Relaxed structures from a DFT study of the N vacancy at the coherent twin boundary on (111) in BN (F-43m)

They can include metastable forms and reference structures, such as a clean host or a free molecule. Learned potentials proposed many of the starting structures, and made any amorphous part.

A guest at one site (B192N191, charge +1), relaxed in r2SCAN:
383
Lattice="7.6573 -4.4209 0 0 8.8419 0 0 0 33.382" pbc="T T T"
N 3.828 -2.211 1.545
N 6.381 -2.211 1.545
N 0 0 1.545
N 2.552 0 1.545
N 5.105 0 1.545
N 1.276 2.21 1.545
N 3.829 2.21 1.545
N 6.381 2.21 1.545
N 0 4.421 1.545
N 2.552 4.421 1.545
N 5.105 4.421 1.545
N 1.276 6.631 1.545
B 5.105 -2.948 2.059
B 1.276 -0.737 2.058
B 3.829 -0.737 2.058
B 6.381 -0.737 2.059
B -0.001 1.473 2.058
B 2.552 1.473 2.057
B 5.105 1.473 2.058
B 1.276 3.684 2.058
B 3.829 3.684 2.058
B 6.381 3.684 2.059
B 0 5.894 2.059
B 2.552 5.894 2.059
N 5.105 -2.948 3.633
N 1.276 -0.737 3.632
N 3.829 -0.737 3.632
N 6.381 -0.737 3.633
N 0 1.473 3.632
N 2.552 1.473 3.631
N 5.105 1.473 3.632
N 1.276 3.684 3.632
N 3.828 3.684 3.632
N 6.38 3.683 3.633
N 0 5.894 3.633
N 2.552 5.895 3.633
B 2.552 -1.474 4.143
B 5.105 -1.474 4.145
B 1.275 0.736 4.14
B 3.829 0.736 4.14
B 6.382 0.736 4.145
B 0 2.947 4.143
B 2.552 2.948 4.14
B 5.104 2.947 4.143
B 7.656 2.947 4.145
B 1.276 5.158 4.145
B 3.828 5.158 4.145
B 6.38 5.157 4.145
N 2.552 -1.471 5.722
N 5.106 -1.474 5.721
N 1.276 0.737 5.719
N 3.828 0.737 5.719
N 6.381 0.736 5.721
N 0.002 2.946 5.722
N 2.552 2.947 5.719
N 5.103 2.946 5.722
N 7.656 2.947 5.721
N 1.277 5.158 5.721
N 3.828 5.158 5.721
N 6.38 5.156 5.721
B 3.83 -2.21 6.234
B 6.381 -2.212 6.234
B 2.552 0 6.218
B 5.107 -0.002 6.233
B 1.277 2.21 6.218
B 3.828 2.21 6.218
B 6.38 2.208 6.234
B 0.002 4.421 6.234
B 2.552 4.424 6.233
B 5.103 4.421 6.234
B 7.654 4.419 6.233
B 1.275 6.632 6.234
N 3.828 -2.207 7.808
N 6.385 -2.212 7.808
N 0 0 7.808
N 2.552 0.01 7.819
N 5.105 0 7.808
N 1.285 2.205 7.819
N 3.82 2.205 7.819
N 6.377 2.209 7.808
N 0.003 4.418 7.808
N 2.552 4.421 7.808
N 5.101 4.418 7.808
N 1.276 6.635 7.808
B 2.552 1.473 8.224
B 5.105 -2.948 8.326
B 1.273 -0.735 8.326
B 3.832 -0.735 8.326
B 6.383 -0.738 8.327
B 0 1.469 8.326
B 5.104 1.469 8.326
B 1.28 3.686 8.326
B 3.825 3.686 8.326
B 6.379 3.683 8.327
B 0 5.894 8.326
B 2.552 5.896 8.327
N 5.105 -2.948 9.907
N 1.284 -0.721 9.907
N 3.821 -0.721 9.907
N 6.378 -0.735 9.908
N 0.018 1.472 9.907
N 5.087 1.472 9.907
N 1.286 3.669 9.907
N 3.818 3.669 9.907
N 6.384 3.686 9.908
N 0 5.894 9.907
N 2.552 5.891 9.908
B 6.373 -2.204 10.438
B 0.002 0.001 10.44
B 5.103 0.001 10.439
B 7.647 0.003 10.438
B 6.389 2.217 10.438
B 2.552 4.419 10.439
B 5.114 4.424 10.438
B 1.278 6.621 10.438
B 3.827 6.621 10.438
B 2.552 -0.082 10.463
B 1.205 2.251 10.463
B 3.899 2.251 10.462
N 6.381 -2.21 11.99
N 0 0 11.99
N 2.552 0.01 11.975
N 5.104 0 11.99
N 7.656 -0.001 11.99
N 1.285 2.205 11.975
N 3.82 2.205 11.975
N 6.381 2.211 11.99
N 2.552 4.42 11.99
N 5.105 4.42 11.99
N 1.277 6.631 11.99
N 3.828 6.631 11.99
B 6.382 -3.684 12.521
B 5.104 -1.474 12.521
B 7.647 -1.468 12.521
B 1.272 0.734 12.515
B 3.832 0.734 12.515
B 6.38 0.737 12.521
B 2.552 2.951 12.515
B 5.115 2.953 12.521
B 1.276 5.156 12.521
B 3.829 5.156 12.521
B 0.001 7.368 12.521
B 2.552 7.356 12.521
N 6.381 -3.684 14.071
N 2.552 -1.472 14.068
N 5.105 -1.474 14.071
N 1.277 0.737 14.065
N 3.827 0.737 14.065
N 6.381 0.737 14.071
N 0.001 2.946 14.068
N 2.552 2.946 14.065
N 5.103 2.946 14.068
N 1.276 5.157 14.071
N 3.828 5.157 14.071
N 0 7.368 14.071
B 5.105 -2.948 14.6
B 1.275 -0.737 14.598
B 3.829 -0.737 14.598
B 6.38 -0.737 14.6
B 0 1.473 14.598
B 2.552 1.473 14.597
B 5.104 1.473 14.598
B 1.277 3.684 14.598
B 3.828 3.684 14.598
B 6.382 3.684 14.6
B 0 5.894 14.6
B 2.552 5.893 14.6
N 2.552 1.473 16.149
N 5.105 -2.948 16.152
N 1.276 -0.737 16.15
N 3.828 -0.737 16.15
N 6.381 -0.737 16.151
N 0 1.473 16.15
N 5.104 1.473 16.15
N 1.276 3.683 16.15
N 3.828 3.683 16.15
N 6.38 3.684 16.151
N 0 5.894 16.152
N 2.552 5.895 16.151
B 3.828 -2.211 16.679
B 6.381 -2.211 16.679
B 0 0 16.679
B 2.552 0 16.679
B 5.105 0 16.679
B 1.276 2.21 16.679
B 3.828 2.21 16.679
B 6.381 2.21 16.679
B 0 4.421 16.679
B 2.552 4.421 16.679
B 5.104 4.421 16.679
B 1.276 6.631 16.679
N 3.828 -2.211 18.233
N 6.381 -2.211 18.233
N 0 0 18.233
N 2.552 0 18.232
N 5.105 0 18.233
N 1.276 2.21 18.232
N 3.828 2.21 18.232
N 6.381 2.21 18.233
N 0 4.42 18.233
N 2.552 4.421 18.233
N 5.104 4.42 18.233
N 1.276 6.631 18.233
B 6.381 -3.684 18.76
B 2.552 -1.474 18.76
B 5.105 -1.474 18.76
B 1.276 0.737 18.76
B 3.828 0.737 18.76
B 6.381 0.736 18.76
B 0 2.947 18.76
B 2.552 2.947 18.76
B 5.104 2.947 18.76
B 1.276 5.157 18.76
B 3.828 5.157 18.76
B 0 7.368 18.76
N 6.381 -3.684 20.315
N 2.552 -1.474 20.315
N 5.105 -1.474 20.315
N 1.276 0.737 20.315
N 3.828 0.737 20.315
N 6.381 0.736 20.315
N 0 2.947 20.315
N 2.552 2.947 20.315
N 5.105 2.947 20.315
N 1.276 5.157 20.315
N 3.828 5.157 20.315
N 0 7.368 20.315
B 5.105 -2.948 20.841
B 1.276 -0.737 20.841
B 3.828 -0.737 20.841
B 6.381 -0.737 20.841
B 0 1.473 20.841
B 2.552 1.473 20.84
B 5.105 1.473 20.841
B 1.276 3.684 20.841
B 3.828 3.684 20.841
B 6.381 3.684 20.841
B 0 5.894 20.841
B 2.552 5.894 20.841
N 5.105 -2.948 22.398
N 1.276 -0.737 22.398
N 3.828 -0.737 22.398
N 6.381 -0.737 22.398
N 0 1.473 22.398
N 2.552 1.473 22.398
N 5.105 1.473 22.398
N 1.276 3.684 22.398
N 3.828 3.684 22.398
N 6.381 3.684 22.398
N 0 5.894 22.398
N 2.552 5.894 22.398
B 3.828 -2.211 22.922
B 6.381 -2.211 22.922
B 0 0 22.922
B 2.552 0 22.922
B 5.105 0 22.922
B 1.276 2.21 22.922
B 3.828 2.21 22.922
B 6.381 2.21 22.922
B 0 4.421 22.922
B 2.552 4.421 22.922
B 5.105 4.421 22.922
B 1.276 6.631 22.922
N 3.828 -2.211 24.481
N 6.381 -2.211 24.481
N 0 0 24.481
N 2.552 0 24.481
N 5.105 0 24.481
N 1.276 2.21 24.481
N 3.828 2.21 24.481
N 6.381 2.21 24.481
N 0 4.421 24.481
N 2.552 4.421 24.481
N 5.105 4.421 24.481
N 1.276 6.631 24.481
B 6.381 -3.684 25.008
B 2.552 -1.474 25.008
B 5.105 -1.474 25.008
B 1.276 0.736 25.008
B 3.828 0.736 25.008
B 6.381 0.736 25.008
B 0 2.947 25.008
B 2.552 2.947 25.008
B 5.105 2.947 25.008
B 1.276 5.157 25.008
B 3.828 5.157 25.008
B 0 7.368 25.008
N 6.381 -3.684 26.582
N 2.552 -1.474 26.582
N 5.105 -1.474 26.582
N 1.276 0.736 26.582
N 3.828 0.736 26.582
N 6.381 0.736 26.582
N 0 2.947 26.582
N 2.552 2.947 26.582
N 5.105 2.947 26.582
N 1.276 5.157 26.582
N 3.828 5.157 26.582
N 0 7.368 26.582
B 3.828 -2.211 27.105
B 6.381 -2.211 27.105
B 0 0 27.105
B 2.552 0 27.105
B 5.105 0 27.105
B 1.276 2.21 27.105
B 3.828 2.21 27.105
B 6.381 2.21 27.105
B 0 4.421 27.105
B 2.552 4.421 27.105
B 5.105 4.421 27.105
B 1.276 6.631 27.105
N 3.828 -2.211 28.669
N 6.381 -2.211 28.669
N 0 0 28.669
N 2.552 0 28.669
N 5.105 0 28.669
N 1.276 2.21 28.669
N 3.828 2.21 28.669
N 6.381 2.21 28.669
N 0 4.421 28.669
N 2.552 4.421 28.669
N 5.105 4.421 28.669
N 1.276 6.631 28.669
B 5.105 -2.948 29.187
B 1.276 -0.737 29.187
B 3.828 -0.737 29.187
B 6.381 -0.737 29.187
B 0 1.473 29.187
B 2.552 1.473 29.187
B 5.105 1.473 29.187
B 1.276 3.684 29.187
B 3.828 3.684 29.187
B 6.381 3.684 29.187
B 0 5.894 29.187
B 2.552 5.894 29.187
N 5.105 -2.948 30.754
N 1.276 -0.737 30.754
N 3.828 -0.737 30.754
N 6.381 -0.737 30.754
N 0 1.473 30.754
N 2.552 1.473 30.754
N 5.105 1.473 30.754
N 1.276 3.684 30.754
N 3.828 3.684 30.754
N 6.381 3.684 30.754
N 0 5.894 30.754
N 2.552 5.894 30.754
B 6.381 -3.684 31.271
B 2.552 -1.474 31.271
B 5.105 -1.474 31.271
B 1.276 0.736 31.271
B 3.828 0.736 31.271
B 6.381 0.736 31.271
B 0 2.947 31.271
B 2.552 2.947 31.271
B 5.105 2.947 31.271
B 1.276 5.157 31.271
B 3.828 5.157 31.271
B 0 7.368 31.271
N 6.381 -3.684 32.84
N 2.552 -1.474 32.84
N 5.105 -1.474 32.84
N 1.276 0.736 32.84
N 3.828 0.736 32.84
N 6.381 0.737 32.84
N 0 2.947 32.84
N 2.552 2.947 32.84
N 5.105 2.947 32.84
N 1.276 5.157 32.84
N 3.828 5.157 32.84
N 0 7.368 32.84
B 3.828 -2.211 33.355
B 6.381 -2.211 33.355
B 0 0 33.355
B 2.552 0 33.355
B 5.105 0 33.355
B 1.276 2.21 33.355
B 3.829 2.21 33.355
B 6.381 2.21 33.355
B 0 4.421 33.355
B 2.552 4.421 33.355
B 5.105 4.421 33.355
B 1.276 6.631 33.355

A guest at one site (B192N191, charge +1), relaxed in r2SCAN:
383
Lattice="7.6573 -4.4209 0 0 8.8419 0 0 0 33.382" pbc="T T T"
N 3.83 -2.211 1.55
N 6.382 -2.21 1.549
N 0 0 1.548
N 2.553 0 1.549
N 5.105 0 1.549
N 1.277 2.211 1.549
N 3.828 2.21 1.55
N 6.381 2.21 1.549
N 0 4.422 1.55
N 2.553 4.421 1.549
N 5.105 4.421 1.549
N 1.277 6.631 1.549
B 5.106 -2.948 2.06
B 1.277 -0.737 2.057
B 3.83 -0.737 2.062
B 6.381 -0.736 2.062
B 0 1.475 2.057
B 2.552 1.473 2.06
B 5.104 1.473 2.062
B 1.277 3.685 2.062
B 3.828 3.684 2.062
B 6.381 3.684 2.057
B 0 5.895 2.06
B 2.554 5.894 2.062
N 5.108 -2.949 3.639
N 1.276 -0.737 3.636
N 3.83 -0.738 3.637
N 6.382 -0.736 3.637
N 0 1.473 3.636
N 2.551 1.472 3.639
N 5.104 1.473 3.637
N 1.276 3.685 3.637
N 3.828 3.683 3.637
N 6.382 3.684 3.636
N 0 5.897 3.639
N 2.554 5.894 3.637
B 6.382 -3.684 4.134
B 2.556 -1.476 4.149
B 1.276 0.737 4.134
B 5.102 2.945 4.149
B 0 2.951 4.149
B 0 7.369 4.134
B 5.107 -1.473 4.151
B 3.828 0.735 4.151
B 6.38 0.739 4.151
B 2.551 2.948 4.151
B 1.278 5.159 4.151
B 3.83 5.156 4.151
N 6.391 -3.69 5.737
N 2.554 -1.475 5.723
N 5.11 -1.476 5.725
N 1.267 0.731 5.737
N 3.824 0.734 5.725
N 6.382 0.742 5.725
N 0 2.949 5.723
N 2.548 2.945 5.725
N 5.104 2.946 5.723
N 1.277 5.163 5.725
N 3.834 5.155 5.725
N 0 7.38 5.737
B 0 0 6.133
B 3.834 -2.213 6.239
B 6.388 -2.207 6.238
B 2.552 -0.007 6.238
B 5.105 0 6.239
B 1.27 2.213 6.238
B 3.824 2.208 6.239
B 6.376 2.214 6.238
B 0 4.426 6.239
B 2.553 4.421 6.239
B 5.106 4.414 6.238
B 1.282 6.635 6.238
N 3.834 -2.214 7.807
N 6.392 -2.225 7.805
N 2.535 -0.002 7.805
N 5.105 0 7.806
N 1.266 2.196 7.805
N 3.824 2.207 7.807
N 6.389 2.227 7.805
N 0 4.427 7.807
N 2.553 4.421 7.806
N 5.123 4.419 7.805
N 1.269 6.648 7.805
B 5.109 -2.95 8.339
B 3.838 -0.744 8.339
B 6.383 -0.726 8.339
B 2.549 1.471 8.339
B 5.095 1.47 8.339
B 1.275 3.695 8.339
B 3.82 3.677 8.339
B 0 5.899 8.339
B 2.564 5.891 8.339
B 1.352 -0.78 8.364
B 0 1.561 8.364
B 6.306 3.64 8.364
N 5.104 -2.947 9.904
N 1.274 -0.735 9.888
N 3.829 -0.736 9.904
N 6.381 -0.737 9.904
N 0 1.471 9.888
N 2.554 1.474 9.904
N 5.106 1.474 9.904
N 1.277 3.684 9.904
N 3.829 3.685 9.904
N 6.384 3.685 9.888
N 0 5.893 9.904
N 2.552 5.894 9.904
B 3.827 -2.209 10.437
B 6.373 -2.209 10.436
B 0 0 10.426
B 2.558 0.006 10.436
B 5.105 0 10.437
B 1.285 2.212 10.436
B 3.831 2.212 10.437
B 6.384 2.202 10.436
B 0 4.419 10.437
B 2.553 4.421 10.437
B 5.1 4.427 10.436
B 1.274 6.623 10.436
N 3.829 -2.21 11.986
N 6.382 -2.211 11.984
N 0 0 11.975
N 2.552 0 11.984
N 5.105 0 11.986
N 1.276 2.21 11.984
N 3.829 2.211 11.986
N 6.382 2.212 11.984
N 0 4.421 11.986
N 2.553 4.421 11.986
N 5.106 4.421 11.984
N 1.276 6.633 11.984
B 6.381 -3.684 12.513
B 2.553 -1.474 12.515
B 5.105 -1.473 12.516
B 1.277 0.737 12.513
B 3.83 0.737 12.516
B 6.382 0.736 12.516
B 0 2.947 12.515
B 2.553 2.948 12.516
B 5.105 2.947 12.515
B 1.277 5.157 12.516
B 3.828 5.158 12.516
B 0 7.368 12.513
N 6.382 -3.685 14.065
N 2.553 -1.474 14.066
N 5.106 -1.474 14.067
N 1.276 0.736 14.065
N 3.829 0.737 14.067
N 6.381 0.737 14.067
N 0 2.947 14.066
N 2.552 2.947 14.067
N 5.105 2.947 14.066
N 1.277 5.158 14.067
N 3.829 5.158 14.067
N 0 7.369 14.065
B 5.106 -2.947 14.595
B 1.276 -0.737 14.594
B 3.829 -0.737 14.595
B 6.382 -0.737 14.595
B 0 1.473 14.594
B 2.553 1.473 14.595
B 5.105 1.474 14.595
B 1.276 3.684 14.595
B 3.829 3.684 14.595
B 6.382 3.684 14.594
B 0 5.895 14.595
B 2.553 5.895 14.595
N 5.106 -2.947 16.148
N 1.276 -0.737 16.148
N 3.829 -0.737 16.149
N 6.382 -0.737 16.149
N 0 1.473 16.148
N 2.553 1.473 16.148
N 5.105 1.474 16.149
N 1.277 3.684 16.149
N 3.829 3.684 16.149
N 6.382 3.684 16.148
N 0 5.895 16.148
N 2.553 5.895 16.149
B 3.829 -2.211 16.676
B 6.382 -2.211 16.675
B 0 0 16.675
B 2.553 0 16.675
B 5.105 0 16.676
B 1.276 2.21 16.675
B 3.829 2.21 16.676
B 6.381 2.211 16.675
B 0 4.421 16.676
B 2.553 4.421 16.676
B 5.105 4.421 16.675
B 1.277 6.632 16.675
N 3.829 -2.211 18.231
N 6.382 -2.211 18.231
N 0 0 18.231
N 2.553 0 18.231
N 5.105 0 18.231
N 1.277 2.21 18.231
N 3.829 2.21 18.231
N 6.381 2.211 18.231
N 0 4.421 18.231
N 2.553 4.421 18.231
N 5.105 4.421 18.231
N 1.277 6.631 18.231
B 6.382 -3.684 18.757
B 2.553 -1.474 18.757
B 5.105 -1.474 18.757
B 1.277 0.737 18.757
B 3.829 0.737 18.757
B 6.381 0.737 18.757
B 0 2.947 18.757
B 2.553 2.947 18.757
B 5.105 2.947 18.757
B 1.277 5.158 18.757
B 3.829 5.158 18.757
B 0 7.368 18.757
N 6.381 -3.684 20.315
N 2.553 -1.474 20.315
N 5.105 -1.474 20.315
N 1.277 0.737 20.315
N 3.829 0.737 20.315
N 6.381 0.737 20.315
N 0 2.947 20.315
N 2.553 2.947 20.315
N 5.105 2.947 20.315
N 1.277 5.158 20.315
N 3.829 5.158 20.315
N 0 7.368 20.315
B 5.105 -2.947 20.838
B 1.277 -0.737 20.838
B 3.829 -0.737 20.838
B 6.381 -0.737 20.838
B 0 1.474 20.838
B 2.553 1.474 20.838
B 5.105 1.474 20.838
B 1.277 3.684 20.838
B 3.829 3.684 20.838
B 6.381 3.684 20.838
B 0 5.895 20.838
B 2.553 5.895 20.838
N 5.105 -2.947 22.398
N 1.277 -0.737 22.398
N 3.829 -0.737 22.398
N 6.381 -0.737 22.398
N 0 1.474 22.398
N 2.553 1.474 22.398
N 5.105 1.474 22.398
N 1.277 3.684 22.398
N 3.829 3.684 22.398
N 6.381 3.684 22.398
N 0 5.895 22.398
N 2.553 5.895 22.398
B 3.829 -2.211 22.92
B 6.381 -2.211 22.92
B 0 0 22.92
B 2.553 0 22.92
B 5.105 0 22.92
B 1.277 2.21 22.92
B 3.829 2.21 22.92
B 6.381 2.21 22.92
B 0 4.421 22.92
B 2.553 4.421 22.92
B 5.105 4.421 22.92
B 1.277 6.631 22.92
N 3.829 -2.211 24.482
N 6.381 -2.211 24.482
N 0 0 24.482
N 2.553 0 24.482
N 5.105 0 24.482
N 1.277 2.21 24.482
N 3.829 2.21 24.482
N 6.381 2.21 24.482
N 0 4.421 24.482
N 2.553 4.421 24.482
N 5.105 4.421 24.482
N 1.277 6.631 24.482
B 6.381 -3.684 25.006
B 2.553 -1.474 25.006
B 5.105 -1.474 25.006
B 1.277 0.737 25.006
B 3.829 0.737 25.006
B 6.381 0.737 25.006
B 0 2.947 25.006
B 2.553 2.947 25.006
B 5.105 2.947 25.006
B 1.277 5.158 25.006
B 3.829 5.158 25.006
B 0 7.368 25.006
N 6.381 -3.684 26.584
N 2.553 -1.474 26.584
N 5.105 -1.474 26.584
N 1.277 0.737 26.584
N 3.829 0.737 26.584
N 6.381 0.737 26.584
N 0 2.947 26.584
N 2.553 2.947 26.584
N 5.105 2.947 26.584
N 1.277 5.158 26.584
N 3.829 5.158 26.584
N 0 7.368 26.584
B 3.829 -2.211 27.105
B 6.381 -2.211 27.105
B 0 0 27.105
B 2.553 0 27.105
B 5.105 0 27.105
B 1.277 2.21 27.105
B 3.829 2.21 27.105
B 6.381 2.21 27.105
B 0 4.421 27.105
B 2.553 4.421 27.105
B 5.105 4.421 27.105
B 1.277 6.631 27.105
N 3.829 -2.211 28.671
N 6.381 -2.211 28.671
N 0 0 28.671
N 2.553 0 28.671
N 5.105 0 28.671
N 1.277 2.21 28.671
N 3.829 2.21 28.671
N 6.381 2.21 28.671
N 0 4.421 28.671
N 2.553 4.421 28.671
N 5.105 4.421 28.671
N 1.277 6.631 28.671
B 5.105 -2.947 29.187
B 1.277 -0.737 29.187
B 3.829 -0.737 29.187
B 6.381 -0.737 29.187
B 0 1.474 29.187
B 2.553 1.474 29.187
B 5.105 1.474 29.187
B 1.277 3.684 29.187
B 3.829 3.684 29.187
B 6.381 3.684 29.187
B 0 5.895 29.187
B 2.553 5.895 29.187
N 5.105 -2.947 30.757
N 1.277 -0.737 30.757
N 3.829 -0.737 30.757
N 6.381 -0.737 30.757
N 0 1.474 30.757
N 2.553 1.474 30.757
N 5.105 1.474 30.757
N 1.277 3.684 30.757
N 3.829 3.684 30.757
N 6.381 3.684 30.757
N 0 5.894 30.757
N 2.553 5.895 30.757
B 6.381 -3.684 31.271
B 2.553 -1.474 31.272
B 5.105 -1.474 31.272
B 1.277 0.737 31.271
B 3.829 0.737 31.272
B 6.381 0.737 31.272
B 0 2.947 31.272
B 2.553 2.947 31.272
B 5.105 2.947 31.272
B 1.277 5.158 31.272
B 3.829 5.158 31.272
B 0 7.368 31.271
N 6.381 -3.684 32.843
N 2.553 -1.474 32.844
N 5.105 -1.474 32.844
N 1.277 0.737 32.843
N 3.829 0.737 32.844
N 6.381 0.737 32.844
N 0 2.947 32.844
N 2.553 2.947 32.844
N 5.105 2.947 32.844
N 1.277 5.158 32.844
N 3.829 5.158 32.844
N 0 7.368 32.843
B 3.829 -2.211 33.357
B 6.381 -2.21 33.356
B 0 0 33.355
B 2.553 0 33.356
B 5.105 0 33.357
B 1.277 2.211 33.356
B 3.829 2.21 33.357
B 6.381 2.21 33.356
B 0 4.421 33.357
B 2.553 4.421 33.357
B 5.105 4.421 33.356
B 1.277 6.631 33.356
